Relaxed surfaces of Ca9Ge5 (P63/m)

Miller indices refer to the conventional cell with roughly a = 8.0 Å, c = 13.7 Å. A slab's termination, or an adsorbate's site, needn't be the most stable one. Unless it was free, the lattice is the bulk crystal's, which may come from another functional.

A (0001) slab with C added as an adsorbate (1 C, 18 Ca and 10 Ge atoms, net moment 2 μB), relaxed in r2SCAN with the first 19 atoms held:
29
Lattice="8.1012 0 0 -4.0506 7.0158 0 0 0 26.4801" pbc="T T F"
Ca 1.07 2.484 6.376
Ca -2.434 4.847 6.376
Ca 1.364 6.7 6.376
Ge 4.051 2.339 6.568
Ge 0 0 7.631
Ge 0 4.677 8.417
Ca 2.707 0.555 8.696
Ca 6.267 2.066 8.696
Ca 3.178 4.394 8.696
Ge 0 0 10.606
Ge 4.051 2.339 10.801
Ca 0.886 2.769 10.931
Ca -2.095 4.864 10.931
Ca 1.209 6.398 10.931
Ca 2.841 0.617 13.049
Ca 6.146 2.152 13.049
Ca 3.165 4.247 13.049
Ge 0 4.677 13.179
Ge 0 0 13.374
Ca 1.423 6.496 15.201
Ca 0.879 2.6 15.289
Ca -2.25 4.88 15.284
Ge 4.043 2.405 15.477
Ge 0.142 0 16.252
Ge -0.001 4.67 17.504
Ca 2.807 0.501 17.597
Ca 6.154 1.53 17.702
Ca 3.027 4.722 17.703
C 0.925 6.283 17.696

A (0001) slab with C added as an adsorbate (1 C, 18 Ca and 10 Ge atoms), relaxed in r2SCAN with the first 19 atoms held:
29
Lattice="8.1012 0 0 -4.0506 7.0158 0 0 0 26.4801" pbc="T T F"
Ca 1.07 2.484 6.376
Ca -2.434 4.847 6.376
Ca 1.364 6.7 6.376
Ge 4.051 2.339 6.568
Ge 0 0 7.631
Ge 0 4.677 8.417
Ca 2.707 0.555 8.696
Ca 6.267 2.066 8.696
Ca 3.178 4.394 8.696
Ge 0 0 10.606
Ge 4.051 2.339 10.801
Ca 0.886 2.769 10.931
Ca -2.095 4.864 10.931
Ca 1.209 6.398 10.931
Ca 2.841 0.617 13.049
Ca 6.146 2.152 13.049
Ca 3.165 4.247 13.049
Ge 0 4.677 13.179
Ge 0 0 13.374
Ca 0.818 2.392 15.312
Ca 1.556 6.436 15.286
Ca -2.31 5.126 15.351
Ge 3.966 2.403 15.631
Ge -0.09 4.475 17.168
Ge 4.047 6.977 17.282
C 2.251 6.991 17.678
Ca 6.231 2.398 17.822
Ca 2.643 4.325 17.903
Ca 3.74 0.115 17.967

A (0001) slab with C added as an adsorbate (1 C, 18 Ca and 10 Ge atoms, net moment 2 μB), relaxed in r2SCAN with the first 19 atoms held:
29
Lattice="8.1012 0 0 -4.0506 7.0158 0 0 0 26.4801" pbc="T T F"
Ca 1.07 2.484 6.376
Ca -2.434 4.847 6.376
Ca 1.364 6.7 6.376
Ge 4.051 2.339 6.568
Ge 0 0 7.631
Ge 0 4.677 8.417
Ca 2.707 0.555 8.696
Ca 6.267 2.066 8.696
Ca 3.178 4.394 8.696
Ge 0 0 10.606
Ge 4.051 2.339 10.801
Ca 0.886 2.769 10.931
Ca -2.095 4.864 10.931
Ca 1.209 6.398 10.931
Ca 2.841 0.617 13.049
Ca 6.146 2.152 13.049
Ca 3.165 4.247 13.049
Ge 0 4.677 13.179
Ge 0 0 13.374
Ca 0.98 2.748 15.372
Ca -2.192 4.776 15.414
Ca 1.075 6.48 15.366
Ge 4.025 2.329 15.596
Ge 3.896 7.014 15.856
Ge -0.001 4.662 17.511
C -3.922 6.989 17.728
Ca 3.058 4.777 17.78
Ca 2.517 0.246 17.862
Ca 6.734 1.952 17.853

A (0001) slab (18 Ca and 10 Ge atoms), relaxed in r2SCAN with the first 19 atoms held:
28
Lattice="8.1012 0 0 -4.0506 7.0158 0 0 0 26.4801" pbc="T T F"
Ca 1.07 2.484 6.376
Ca -2.434 4.847 6.376
Ca 1.364 6.7 6.376
Ge 4.051 2.339 6.568
Ge 0 0 7.631
Ge 0 4.677 8.417
Ca 2.707 0.555 8.696
Ca 6.267 2.066 8.696
Ca 3.178 4.394 8.696
Ge 0 0 10.606
Ge 4.051 2.339 10.801
Ca 0.886 2.769 10.931
Ca -2.095 4.864 10.931
Ca 1.209 6.398 10.931
Ca 2.841 0.617 13.049
Ca 6.146 2.152 13.049
Ca 3.165 4.247 13.049
Ge 0 4.677 13.179
Ge 0 0 13.374
Ca 0.863 2.617 15.293
Ca -2.22 4.948 15.293
Ca 1.342 6.456 15.291
Ge 4.044 2.332 15.559
Ge 4.044 7.011 16.36
Ge -0.007 4.673 17.43
Ca 2.679 0.312 17.617
Ca 6.474 2.157 17.62
Ca 2.976 4.528 17.617
